Relaxed structures from a DFT study of the As vacancy at the As core of the 90° Shockley partial in GaAs (F-43m)

They can include metastable forms and reference structures, such as a clean host or a free molecule. Learned potentials proposed many of the starting structures, and made any amorphous part.

The defect in the dipole's cell (As287Ga288, charge -2, net moment 1 μB), relaxed in r2SCAN:
575
Lattice="19.6274 -19.6999 0.0151 21.968 19.6999 -0.0305 0 0 16.0337" pbc="T T T"
As 22.617 -13.536 0.006
Ga 24.9 -12.67 0.004
As 17.959 -10.263 0.004
As 24.881 -10.226 0.008
Ga 20.281 -9.439 0.007
Ga 27.185 -9.416 0.002
As 20.328 -6.979 0.013
As 27.217 -6.971 0.021
Ga 29.52 -6.161 0.047
Ga 8.597 -6.116 0.01
Ga 15.702 -6.147 0.001
Ga 22.649 -6.148 0.014
As 8.504 -3.658 0.012
As 15.836 -3.688 0.001
As 22.778 -3.692 0.018
Ga 3.804 -2.863 0.006
Ga 18.2 -2.871 0.011
Ga 25.102 -2.854 0.013
As 18.544 -0.426 0.012
Ga 1.087 0.413 0.007
Ga 20.871 0.416 -0.001
As 28.147 2.829 -0.013
As 21.147 2.867 0.008
As 14.358 3.002 -0.001
Ga 16.643 3.75 0.01
Ga 23.482 3.7 0.005
As 30.604 6.01 -0.016
As 16.711 6.185 0.014
As 23.586 6.159 0.003
Ga 19.006 6.988 0.006
Ga 25.918 6.972 0.001
As 12.129 9.421 -0.003
As 19.024 9.434 0.007
As 25.949 9.436 -0.005
Ga 14.425 10.218 0.032
Ga 21.321 10.264 -0.005
Ga 28.277 10.256 -0.001
As 21.278 12.719 -0.012
As 28.248 12.724 -0.014
Ga 16.676 13.481 -0.015
Ga 23.58 13.545 -0.018
As 29.607 -3.716 0.059
As 3.434 -0.413 0.07
Ga 7.905 0.401 0.056
As 14.396 12.655 0.072
Ga 31.896 -2.879 0.279
Ga 13.892 0.618 0.278
As 32.486 -0.502 0.679
Ga 11.645 0.611 1.307
As 34.705 -0.648 1.772
Ga 12.179 -6.055 1.938
As 12.244 -3.569 1.851
Ga 39.196 0.41 1.909
As 10.967 2.934 1.899
As 16.945 -16.829 1.975
Ga 19.252 -15.997 1.995
As 19.152 -13.541 2.001
As 26.041 -13.501 1.991
Ga 14.449 -12.763 1.999
Ga 21.46 -12.719 2.006
As 14.46 -10.274 2
As 21.434 -10.262 2.009
As 28.305 -10.251 2
Ga 30.614 -9.496 2.016
Ga 9.817 -9.404 2.011
Ga 16.793 -9.441 2.011
Ga 23.737 -9.429 2.015
As 30.61 -7.074 2.029
As 16.842 -6.97 2.02
As 23.773 -6.979 2.019
As 9.83 -6.905 2.006
Ga 19.181 -6.155 2.019
Ga 26.079 -6.163 2.02
As 5.023 -3.667 2.017
As 19.314 -3.694 2.029
As 26.176 -3.712 2.024
Ga 35.108 -3.049 2.018
Ga 21.655 -2.859 2.019
Ga 28.481 -2.911 2.039
Ga 14.691 -2.81 1.985
As 28.781 -0.463 1.996
As 21.97 -0.411 2.014
Ga 17.511 0.407 2.045
Ga 24.323 0.423 1.972
As 4.23 2.874 1.992
As 17.719 2.866 2.015
As 24.633 2.872 2.008
Ga 34.098 3.53 1.97
Ga 20.025 3.692 2.016
Ga 27.009 3.666 2.009
Ga 6.484 3.757 1.96
Ga 13.21 3.823 1.976
As 34.086 6.048 1.972
As 20.131 6.149 2.011
As 27.088 6.136 2.002
As 13.267 6.243 2.01
Ga 29.451 6.898 1.997
Ga 8.699 7.019 1.952
Ga 15.573 6.987 2.018
Ga 22.441 6.983 2.008
As 15.578 9.422 2.031
As 22.473 9.442 2.002
As 29.468 9.404 1.991
Ga 17.869 10.244 2.009
Ga 24.789 10.27 1.997
As 17.825 12.689 2
As 24.761 12.733 1.989
Ga 20.107 13.53 1.989
Ga 27.079 13.571 1.991
As 19.991 15.982 1.965
Ga 22.269 16.82 1.964
As 21.911 19.273 1.953
Ga 32.894 -6.287 2.127
Ga 7.344 -2.789 2.058
As 15.217 -0.398 2.069
Ga 4.638 0.425 2.057
As 31.676 2.717 2.091
As 7.025 -0.335 2.2
As 32.857 -3.871 2.257
Ga 31.083 0.286 2.461
As 11.758 -0.359 3.638
Ga 35.691 0.393 3.844
Ga 11.195 -2.749 3.912
As 38.076 -0.433 3.903
Ga 9.853 3.807 3.928
As 9.842 6.238 3.949
As 20.42 -16.825 3.998
Ga 22.714 -15.997 4.012
As 15.666 -13.552 3.999
As 22.609 -13.545 4.011
Ga 17.986 -12.725 4.006
Ga 24.901 -12.719 4.01
As 10.981 -10.267 4.013
As 17.968 -10.263 4.01
As 24.863 -10.273 4.016
Ga 27.159 -9.47 4.01
Ga 13.303 -9.392 3.996
Ga 20.287 -9.442 4.014
As 20.331 -6.984 4.019
As 27.162 -7.039 4.024
As 13.326 -6.9 3.98
Ga 29.472 -6.319 4.031
Ga 22.646 -6.151 4.021
Ga 15.684 -6.111 4.023
Ga 8.675 -6.003 4.017
As 29.461 -3.909 4.031
As 36.246 -3.785 4.032
As 22.77 -3.696 4.024
As 15.786 -3.643 4.037
As 8.7 -3.492 4.025
Ga 3.778 -2.874 4.006
Ga 18.172 -2.851 4.032
Ga 25.088 -2.871 4.024
As 3.424 -0.419 4.002
As 25.355 -0.419 4.013
Ga 1.096 0.417 3.966
Ga 27.662 0.398 3.951
As 28.148 2.829 4.037
As 35.399 2.842 3.956
As 14.283 2.873 3.966
As 21.157 2.869 4.021
As 7.568 3.002 3.989
Ga 16.581 3.682 4.012
Ga 23.491 3.7 4.014
Ga 37.729 3.685 3.951
As 16.68 6.137 4.02
As 30.595 6.089 4.049
As 23.599 6.163 4.009
Ga 32.938 6.934 3.983
Ga 12.134 7.023 4.013
Ga 18.982 6.958 4.012
Ga 25.933 6.986 4.003
As 12.128 9.448 4.023
As 19.011 9.41 4.008
As 25.971 9.458 3.997
Ga 14.44 10.196 4.048
Ga 21.308 10.251 4.004
Ga 28.307 10.291 3.988
As 21.269 12.707 3.992
As 28.308 12.781 3.985
Ga 16.692 13.473 4.023
Ga 23.569 13.535 3.987
As 23.45 15.99 3.971
Ga 18.85 16.817 3.973
As 18.53 -0.407 4.095
Ga 14.058 0.397 4.056
Ga 20.882 0.416 4.053
Ga 30.574 3.596 4.08
As 14.425 12.619 4.087
Ga 31.679 -3.044 4.262
Ga 8.065 0.612 4.287
As 31.141 -0.651 4.803
Ga 10.304 0.603 5.328
As 28.857 -0.613 5.831
As 34.789 -0.484 5.902
Ga 39.254 0.417 5.906
As 10.935 2.927 5.91
As 16.948 -16.827 5.993
Ga 19.257 -16 6.006
As 19.154 -13.542 6.014
As 26.037 -13.5 6.029
Ga 14.503 -12.707 6.005
Ga 21.461 -12.722 6.019
As 21.431 -10.266 6.022
As 28.307 -10.253 6.015
As 14.485 -10.236 5.998
Ga 30.61 -9.472 6.044
Ga 9.82 -9.393 6.016
Ga 16.816 -9.424 6.014
Ga 23.733 -9.438 6.019
As 16.86 -6.963 6.013
As 23.761 -6.989 6.028
As 9.83 -6.899 6.02
Ga 19.196 -6.15 6.024
Ga 26.067 -6.193 6.031
Ga 12.178 -6.051 6.004
As 26.137 -3.75 6.041
As 4.996 -3.696 6.003
As 19.331 -3.695 6.025
As 12.233 -3.562 6.006
Ga 28.438 -3.018 6.023
Ga 21.671 -2.861 6.035
Ga 35.083 -2.947 6.009
Ga 7.303 -2.808 6.007
As 22.01 -0.416 6.048
Ga 4.453 0.414 6.045
Ga 24.339 0.434 6.047
As 4.221 2.879 6.006
As 17.696 2.865 6.024
As 24.628 2.883 6.027
Ga 13.227 3.717 5.979
Ga 20.016 3.683 6.02
Ga 26.99 3.692 6.017
Ga 34.234 3.679 6.003
Ga 6.487 3.759 6.018
As 20.125 6.144 6.018
As 34.152 6.148 5.99
As 13.253 6.168 6.003
As 27.081 6.159 6.016
Ga 8.703 7.009 5.971
Ga 15.554 6.957 6.028
Ga 22.438 6.975 6.011
Ga 29.424 6.978 6.022
As 15.576 9.396 6.048
As 22.47 9.435 6.007
As 29.457 9.456 6.006
Ga 17.872 10.213 6.017
Ga 24.785 10.259 6.001
As 17.847 12.654 6.01
As 24.75 12.72 5.991
Ga 20.119 13.527 5.998
Ga 27.066 13.548 5.983
As 20.012 15.984 5.979
Ga 22.289 16.825 5.98
As 21.977 19.285 5.954
As 30.607 -7.045 6.059
Ga 32.907 -6.289 6.103
Ga 14.648 -2.78 6.064
As 6.739 -0.398 6.09
Ga 17.337 0.418 6.091
As 31.909 2.819 6.107
As 32.875 -3.862 6.191
As 14.938 -0.329 6.208
Ga 32.564 0.433 6.448
As 10.194 -0.383 7.639
Ga 10.815 -2.771 7.912
As 38.232 -0.438 7.943
Ga 35.937 0.389 7.855
Ga 9.867 3.777 7.93
As 20.419 -16.824 8.017
Ga 22.711 -15.995 8.022
As 15.676 -13.533 8.015
As 22.618 -13.536 8.024
Ga 17.995 -12.711 8.022
Ga 24.9 -12.672 8.022
As 10.984 -10.248 8.025
As 17.971 -10.248 8.024
As 24.88 -10.228 8.026
Ga 13.317 -9.413 8.008
Ga 20.292 -9.43 8.028
Ga 27.185 -9.421 8.019
As 20.335 -6.97 8.034
As 27.212 -6.975 8.037
As 13.36 -6.939 7.988
Ga 8.597 -6.113 8.026
Ga 15.71 -6.136 8.021
Ga 22.656 -6.143 8.038
As 36.244 -3.805 7.987
As 8.502 -3.655 8.028
As 15.843 -3.68 8.021
As 22.788 -3.684 8.044
Ga 3.807 -2.864 8.025
Ga 18.207 -2.866 8.035
As 18.555 -0.422 8.038
As 25.557 -0.414 7.992
Ga 1.093 0.415 8.033
Ga 20.887 0.417 8.037
Ga 27.973 0.411 8.004
As 35.439 2.827 7.994
As 7.622 2.885 7.999
As 21.148 2.869 8.029
As 28.201 2.862 7.998
As 14.357 3.002 8.016
Ga 16.641 3.75 8.029
Ga 23.481 3.702 8.029
Ga 37.745 3.704 7.986
As 30.602 6.122 8.017
As 9.836 6.213 7.971
As 16.71 6.185 8.034
As 23.585 6.161 8.021
Ga 12.134 6.992 8.006
Ga 19.007 6.987 8.024
Ga 25.917 6.976 8.02
Ga 32.943 6.959 7.999
As 12.13 9.425 8.023
As 19.026 9.432 8.026
As 25.948 9.44 8.011
Ga 21.322 10.264 8.013
Ga 28.273 10.269 8.012
As 21.282 12.718 8.006
As 28.246 12.733 7.999
Ga 16.695 13.458 8.004
Ga 23.583 13.545 8
As 23.472 16.001 7.989
Ga 18.855 16.797 7.984
Ga 29.517 -6.176 8.058
As 29.579 -3.724 8.065
Ga 25.116 -2.851 8.051
As 3.439 -0.413 8.091
Ga 7.9 0.401 8.072
Ga 30.603 3.635 8.058
Ga 14.432 10.207 8.053
As 14.411 12.642 8.093
Ga 31.898 -3.003 8.253
Ga 13.89 0.618 8.295
As 32.463 -0.609 8.723
Ga 11.642 0.611 9.323
As 34.75 -0.632 9.722
As 12.244 -3.564 9.869
As 10.966 2.934 9.916
As 16.966 -16.822 10.016
Ga 19.269 -15.989 10.024
As 19.162 -13.534 10.025
As 26.043 -13.495 10.011
Ga 14.467 -12.743 10.02
Ga 21.468 -12.711 10.028
As 14.47 -10.258 10.019
As 21.444 -10.254 10.03
As 28.309 -10.239 10.02
Ga 30.615 -9.475 10.039
Ga 9.819 -9.389 10.036
Ga 16.803 -9.43 10.03
Ga 23.747 -9.418 10.035
As 16.85 -6.96 10.04
As 23.789 -6.966 10.04
As 9.831 -6.894 10.026
Ga 19.19 -6.147 10.04
Ga 26.097 -6.143 10.042
Ga 12.181 -6.048 9.958
As 5.024 -3.666 10.038
Ga 35.123 -3.049 10.002
Ga 21.673 -2.851 10.048
Ga 14.691 -2.807 10.003
As 22.023 -0.406 10.039
Ga 24.403 0.42 10.019
Ga 39.238 0.421 9.988
As 4.231 2.878 10.012
As 17.718 2.868 10.033
As 24.648 2.875 10.021
Ga 34.139 3.575 10.001
Ga 20.024 3.695 10.035
Ga 27.022 3.663 10.032
Ga 6.485 3.761 9.979
Ga 13.209 3.823 9.994
As 27.09 6.14 10.015
As 34.107 6.081 9.994
As 13.267 6.243 10.029
As 20.131 6.151 10.029
Ga 8.701 7.027 9.972
Ga 15.574 6.987 10.038
Ga 22.441 6.985 10.027
Ga 29.435 6.956 10.03
As 22.474 9.444 10.02
As 29.461 9.443 10.013
Ga 17.872 10.239 10.029
Ga 24.79 10.272 10.016
As 17.832 12.683 10.026
As 24.761 12.734 10.008
Ga 20.114 13.525 10.011
Ga 27.08 13.571 10.011
As 20.001 15.977 9.997
Ga 22.277 16.818 9.992
As 21.938 19.274 9.997
As 30.611 -7.044 10.056
Ga 32.904 -6.285 10.139
As 19.328 -3.687 10.051
As 26.213 -3.691 10.053
Ga 28.525 -2.879 10.08
Ga 7.344 -2.788 10.077
As 15.215 -0.396 10.086
As 28.931 -0.445 10.072
Ga 4.64 0.427 10.079
Ga 17.509 0.409 10.063
As 31.716 2.83 10.095
As 15.58 9.422 10.055
As 7.026 -0.334 10.219
As 32.874 -3.857 10.28
Ga 31.234 0.411 10.574
As 11.755 -0.358 11.654
Ga 11.194 -2.748 11.931
As 38.029 -0.44 11.928
Ga 35.597 0.336 11.935
Ga 9.854 3.809 11.945
As 20.43 -16.821 12.027
Ga 22.722 -15.988 12.035
As 15.657 -13.562 12.02
As 22.619 -13.533 12.032
Ga 17.98 -12.728 12.027
Ga 24.911 -12.7 12.029
As 10.982 -10.265 12.032
As 17.968 -10.265 12.029
As 24.882 -10.248 12.035
Ga 13.302 -9.392 12.017
Ga 20.289 -9.438 12.034
Ga 27.18 -9.427 12.029
As 20.342 -6.979 12.038
As 27.203 -6.984 12.045
As 13.327 -6.9 11.998
Ga 15.684 -6.11 12.041
Ga 22.66 -6.14 12.043
Ga 8.675 -6.001 12.039
As 36.229 -3.777 12.045
As 22.801 -3.686 12.046
As 8.7 -3.491 12.044
Ga 3.779 -2.874 12.029
Ga 18.172 -2.849 12.047
As 3.432 -0.419 12.029
Ga 1.109 0.421 12.006
As 28.17 2.844 12.045
As 35.389 2.805 11.98
As 14.283 2.872 11.982
As 21.16 2.87 12.033
As 7.569 3.004 12.007
Ga 16.581 3.683 12.03
Ga 23.496 3.699 12.029
Ga 37.713 3.673 11.979
As 16.681 6.138 12.039
As 9.843 6.241 11.966
As 23.601 6.163 12.024
Ga 32.934 6.937 12.01
Ga 12.134 7.028 12.03
Ga 18.983 6.96 12.032
Ga 25.934 6.985 12.02
As 19.012 9.411 12.03
As 12.127 9.455 12.04
As 25.972 9.458 12.015
Ga 21.309 10.25 12.024
Ga 28.305 10.298 12.019
As 21.27 12.706 12.016
As 28.308 12.786 12.009
Ga 16.686 13.484 12.037
Ga 23.57 13.534 12.009
As 23.452 15.988 11.998
Ga 18.836 16.818 11.994
Ga 29.512 -6.21 12.059
As 29.561 -3.771 12.079
As 15.786 -3.643 12.054
Ga 25.128 -2.851 12.062
As 18.535 -0.407 12.106
As 25.476 -0.409 12.052
Ga 14.055 0.397 12.072
Ga 20.89 0.417 12.059
Ga 27.843 0.383 12.099
Ga 30.578 3.646 12.124
As 30.588 6.123 12.051
Ga 14.436 10.209 12.067
As 14.416 12.636 12.112
Ga 31.793 -2.838 12.285
Ga 8.067 0.613 12.306
Ga 31.736 -0.076 13.039
Ga 10.306 0.604 13.346
As 34.404 -0.531 13.86
Ga 39.21 0.404 13.932
As 10.937 2.928 13.926
As 16.937 -16.835 14.014
Ga 19.248 -16.001 14.027
As 19.152 -13.543 14.032
As 26.04 -13.496 14.046
Ga 14.45 -12.763 14.019
Ga 21.461 -12.717 14.036
As 14.462 -10.275 14.014
As 21.439 -10.258 14.039
As 28.307 -10.247 14.031
Ga 9.818 -9.4 14.037
Ga 16.796 -9.446 14.03
Ga 23.743 -9.42 14.036
As 16.851 -6.979 14.029
As 23.789 -6.967 14.046
As 9.829 -6.904 14.039
Ga 19.188 -6.159 14.038
Ga 12.176 -6.055 14.022
As 4.998 -3.697 14.025
As 19.327 -3.701 14.037
As 12.231 -3.565 14.023
Ga 21.669 -2.864 14.043
Ga 35.043 -2.908 14.006
Ga 7.304 -2.808 14.026
As 29.149 -0.488 13.996
Ga 24.342 0.425 14.039
As 31.774 2.523 13.987
As 4.227 2.881 14.026
As 17.698 2.863 14.039
As 24.628 2.878 14.037
Ga 34.084 3.527 13.984
Ga 13.229 3.718 13.995
Ga 20.018 3.683 14.033
Ga 26.991 3.69 14.025
Ga 6.491 3.762 14.036
As 34.096 6.047 13.999
As 20.125 6.144 14.034
As 13.254 6.168 14.017
As 27.081 6.156 14.031
Ga 8.704 7.014 13.987
Ga 15.554 6.962 14.043
Ga 22.439 6.973 14.027
As 22.47 9.433 14.025
As 29.458 9.442 14.03
Ga 17.868 10.223 14.034
Ga 24.786 10.256 14.019
As 17.836 12.665 14.029
As 24.751 12.717 14.011
Ga 20.111 13.53 14.017
Ga 27.067 13.547 14.007
As 19.998 15.985 14.001
Ga 22.276 16.827 13.999
As 21.95 19.285 13.973
Ga 30.605 -9.462 14.057
As 30.596 -7.035 14.075
Ga 32.879 -6.255 14.119
Ga 26.099 -6.143 14.052
As 26.221 -3.696 14.065
Ga 28.528 -2.855 14.074
Ga 14.645 -2.781 14.079
As 6.745 -0.398 14.109
As 22.01 -0.419 14.05
Ga 4.461 0.416 14.067
Ga 17.333 0.417 14.101
Ga 29.432 6.956 14.052
As 15.572 9.404 14.065
As 32.843 -3.83 14.241
As 14.936 -0.331 14.222
As 10.198 -0.384 15.656
Ga 35.711 0.325 15.803
Ga 10.816 -2.773 15.929
As 38.096 -0.44 15.918
Ga 27.887 0.381 15.931
Ga 9.869 3.777 15.946
As 20.419 -16.826 16.03
Ga 22.71 -15.994 16.038
As 15.648 -13.561 16.025
Ga 17.971 -12.728 16.034
As 10.974 -10.283 16.038
Ga 13.303 -9.435 16.02
As 13.353 -6.955 16.003
As 36.204 -3.784 16.002
As 25.49 -0.417 16.014
As 35.363 2.784 15.981
As 7.625 2.884 16.016
Ga 30.578 3.466 16.003
Ga 37.682 3.671 15.987
As 9.837 6.212 15.985
Ga 32.919 6.911 16.001
Ga 12.135 6.991 16.018
As 23.469 16 16.002
Ga 18.819 16.81 15.994
